Relaxed structures: Cmcm VB(001) on P63/mmc MoS2(0001)

6 cells of VB(001) on 8 of MoS2(0001), with [5-10] along [5-4-10]; the film is strained by −1.0% and −3.0% in the plane and +0.8% along its normal. The learned potential PET-MAD placed the film on the substrate, for up to three pairs of terminations. DFT then relaxed up to 6 Å on each side of the interface, with the rest of the substrate held and the rest of the film rigid, and the same atoms of each slab alone.

The interface (48 B, 32 Mo, 64 S and 48 V atoms), relaxed in r2SCAN+rVV10:
192
Lattice="-1.5874 8.2483 0 -7.9369 -2.7494 0 0 0 48" pbc="T T F"
S -6.351 -1.832 6.843
S -7.938 0.918 6.843
S -4.763 0.918 6.843
S -1.589 0.918 6.843
S -6.351 3.667 6.843
S -3.176 3.667 6.843
S -4.763 6.417 6.843
S -1.589 6.417 6.843
Mo -7.939 -0.916 8.399
Mo -4.764 -0.916 8.399
Mo -6.352 1.833 8.399
Mo -3.177 1.833 8.399
Mo -7.939 4.583 8.399
Mo -4.764 4.583 8.399
Mo -1.59 4.583 8.399
Mo -3.177 7.332 8.399
S -6.352 -1.831 9.954
S -7.939 0.918 9.954
S -4.764 0.918 9.954
S -1.589 0.918 9.954
S -6.352 3.668 9.954
S -3.177 3.668 9.954
S -4.764 6.417 9.954
S -1.589 6.417 9.954
S -7.937 -0.916 13.004
S -4.762 -0.916 13.004
S -6.349 1.833 13.004
S -3.175 1.833 13.004
S -7.937 4.582 13.004
S -4.762 4.582 13.004
S -1.587 4.582 13.004
S -3.175 7.332 13.004
Mo -6.349 -1.833 14.56
Mo -7.937 0.916 14.56
Mo -4.762 0.916 14.56
Mo -1.587 0.917 14.56
Mo -6.349 3.666 14.56
Mo -3.175 3.666 14.56
Mo -4.762 6.415 14.56
Mo -1.587 6.415 14.56
S -7.937 -0.916 16.115
S -4.762 -0.916 16.115
S -6.349 1.833 16.115
S -3.175 1.833 16.115
S -7.937 4.582 16.115
S -4.762 4.582 16.115
S -1.587 4.582 16.115
S -3.175 7.332 16.115
S -6.349 -1.833 19.205
S -7.937 0.916 19.205
S -4.762 0.916 19.205
S -1.587 0.917 19.205
S -6.349 3.666 19.205
S -3.175 3.666 19.205
S -4.762 6.415 19.205
S -1.587 6.415 19.205
Mo -7.937 -0.916 20.761
Mo -4.762 -0.916 20.761
Mo -6.349 1.833 20.761
Mo -3.175 1.833 20.761
Mo -7.937 4.582 20.761
Mo -4.762 4.582 20.761
Mo -1.587 4.582 20.761
Mo -3.175 7.332 20.761
S -6.349 -1.833 22.316
S -7.937 0.916 22.316
S -4.762 0.916 22.316
S -1.587 0.917 22.316
S -6.349 3.666 22.316
S -3.175 3.666 22.316
S -4.762 6.415 22.316
S -1.587 6.415 22.316
S -7.923 -0.916 25.277
S -6.315 1.831 25.334
S -7.9 4.577 25.299
S -1.61 4.592 25.281
S -3.214 7.354 25.312
S -4.749 -0.914 25.366
S -3.206 1.851 25.355
S -4.775 4.591 25.373
Mo -7.945 0.93 26.818
Mo -1.592 6.441 26.81
Mo -6.36 -1.845 26.866
Mo -4.769 0.903 26.931
Mo -1.578 0.95 26.85
Mo -6.362 3.638 26.91
Mo -3.163 3.696 26.896
Mo -4.753 6.427 26.922
S -7.924 -0.881 28.388
S -7.977 4.541 28.422
S -1.545 4.665 28.411
S -3.125 7.402 28.448
S -4.802 -0.968 28.507
S -6.417 1.762 28.487
S -3.145 1.862 28.468
S -4.763 4.573 28.489
V -5.069 -1.639 30.834
V -1.144 -0.342 30.804
V -6.928 0.631 30.793
V -2.975 1.983 30.837
V -8.827 2.858 30.756
V -4.821 4.299 30.845
B -7.236 -1.548 30.906
B -3.265 -0.161 30.905
B -5.104 2.14 30.906
B -1.16 3.474 30.908
B -6.961 4.435 30.905
B -3.02 5.775 30.903
B -6.47 -0.902 32.315
B -2.49 0.468 32.323
V -4.733 0.551 32.279
B -8.315 1.383 32.302
V -0.764 1.91 32.285
V -6.588 2.841 32.27
B -4.348 2.766 32.331
V -2.616 4.204 32.283
V -8.438 5.123 32.28
B -6.204 5.061 32.331
B -2.224 6.417 32.306
V -4.466 6.504 32.284
V -5.037 -1.639 33.801
B -7.245 -1.545 33.8
V -1.061 -0.268 33.8
B -3.277 -0.168 33.803
V -6.887 0.652 33.791
V -2.916 2.026 33.807
B -5.132 2.123 33.803
V -8.735 2.941 33.79
B -1.16 3.495 33.798
V -4.771 4.317 33.806
B -6.984 4.412 33.802
B -3.011 5.786 33.799
B -6.478 -0.912 35.291
B -2.507 0.459 35.292
V -4.725 0.553 35.281
B -8.329 1.378 35.289
V -0.754 1.927 35.281
V -6.577 2.845 35.28
B -4.362 2.752 35.293
V -2.606 4.218 35.279
B -6.214 5.044 35.293
V -8.427 5.135 35.281
B -2.242 6.416 35.29
V -4.458 6.51 35.28
V -5.03 -1.633 36.778
B -7.245 -1.548 36.775
V -1.061 -0.258 36.778
B -3.276 -0.173 36.775
V -6.882 0.658 36.778
V -2.913 2.033 36.778
B -5.128 2.118 36.775
V -8.733 2.949 36.778
B -1.16 3.493 36.775
V -4.765 4.324 36.778
B -6.98 4.409 36.775
B -3.012 5.784 36.775
B -6.476 -0.918 38.263
V -4.721 0.546 38.254
B -2.507 0.457 38.263
B -8.328 1.373 38.263
V -0.753 1.92 38.254
B -4.359 2.748 38.263
V -6.573 2.837 38.254
V -2.604 4.212 38.254
B -6.211 5.039 38.263
V -8.425 5.128 38.254
B -2.243 6.414 38.263
V -4.456 6.503 38.254
B -7.26 -1.56 39.745
B -3.292 -0.186 39.745
B -5.144 2.106 39.745
B -1.175 3.48 39.745
B -6.996 4.397 39.745
B -3.027 5.771 39.745
V -5.025 -1.631 39.784
V -1.056 -0.257 39.784
V -6.877 0.66 39.784
V -2.908 2.034 39.784
V -8.729 2.951 39.784
V -4.76 4.326 39.784
B -6.521 -0.956 41.189
B -2.553 0.419 41.189
V -4.683 0.578 41.207
B -8.373 1.335 41.189
V -0.715 1.953 41.207
B -4.405 2.71 41.189
V -6.535 2.869 41.207
V -2.567 4.244 41.207
B -6.257 5.001 41.189
V -8.387 5.16 41.207
B -2.288 6.376 41.189
V -4.419 6.535 41.207

The strained slab of Cmcm VB(001) alone (48 B and 48 V atoms), relaxed in r2SCAN+rVV10:
96
Lattice="-1.5874 8.2483 0 -7.9369 -2.7494 0 0 0 24" pbc="T T F"
V -5.087 -1.671 6.834
B -7.228 -1.519 6.828
V -1.118 -0.296 6.834
B -3.26 -0.145 6.828
V -6.938 0.621 6.834
V -2.97 1.995 6.834
B -5.112 2.147 6.828
V -8.79 2.912 6.834
B -1.143 3.521 6.828
V -4.822 4.287 6.834
B -6.964 4.438 6.828
B -2.995 5.812 6.828
V -4.742 0.548 8.236
V -0.773 1.923 8.236
V -6.593 2.839 8.236
V -2.625 4.214 8.236
V -8.445 5.13 8.236
V -4.477 6.505 8.236
B -6.48 -0.908 8.287
B -2.511 0.466 8.287
B -8.332 1.383 8.287
B -4.363 2.758 8.287
B -6.215 5.049 8.287
B -2.247 6.424 8.287
V -5.045 -1.64 9.762
B -7.261 -1.545 9.763
V -1.077 -0.265 9.762
B -3.292 -0.17 9.763
V -6.897 0.652 9.762
V -2.929 2.026 9.762
B -5.144 2.121 9.763
V -8.749 2.943 9.762
B -1.176 3.496 9.763
V -4.78 4.317 9.762
B -6.996 4.412 9.763
B -3.028 5.787 9.763
V -4.733 0.556 11.246
V -0.764 1.93 11.246
V -6.585 2.847 11.246
V -2.616 4.222 11.246
V -8.437 5.138 11.246
V -4.468 6.513 11.246
B -6.487 -0.913 11.255
B -2.519 0.462 11.255
B -8.339 1.379 11.255
B -4.371 2.753 11.255
B -6.222 5.044 11.255
B -2.254 6.419 11.255
V -5.039 -1.631 12.741
B -7.254 -1.546 12.738
V -1.071 -0.256 12.741
B -3.286 -0.171 12.738
V -6.891 0.66 12.741
V -2.923 2.035 12.741
B -5.138 2.12 12.738
V -8.743 2.951 12.741
B -1.169 3.495 12.738
V -4.775 4.326 12.741
B -6.99 4.411 12.738
B -3.021 5.786 12.738
B -6.485 -0.916 14.226
V -4.731 0.548 14.217
B -2.517 0.459 14.226
B -8.337 1.375 14.226
V -0.762 1.923 14.217
B -4.369 2.75 14.226
V -6.582 2.839 14.217
V -2.614 4.214 14.217
B -6.221 5.041 14.226
V -8.434 5.13 14.217
B -2.252 6.416 14.226
V -4.466 6.505 14.217
B -7.27 -1.558 15.709
V -5.034 -1.629 15.747
V -1.066 -0.255 15.747
B -3.301 -0.183 15.709
V -6.886 0.662 15.747
V -2.918 2.037 15.747
B -5.153 2.108 15.709
V -8.738 2.953 15.747
B -1.185 3.482 15.709
V -4.77 4.328 15.747
B -7.005 4.399 15.709
B -3.037 5.774 15.709
B -6.531 -0.954 17.152
B -2.562 0.421 17.152
V -4.693 0.58 17.17
B -8.383 1.338 17.152
V -0.724 1.955 17.17
B -4.415 2.712 17.152
V -6.545 2.871 17.17
V -2.576 4.246 17.17
B -6.266 5.003 17.152
V -8.397 5.163 17.17
B -2.298 6.378 17.152
V -4.428 6.537 17.17
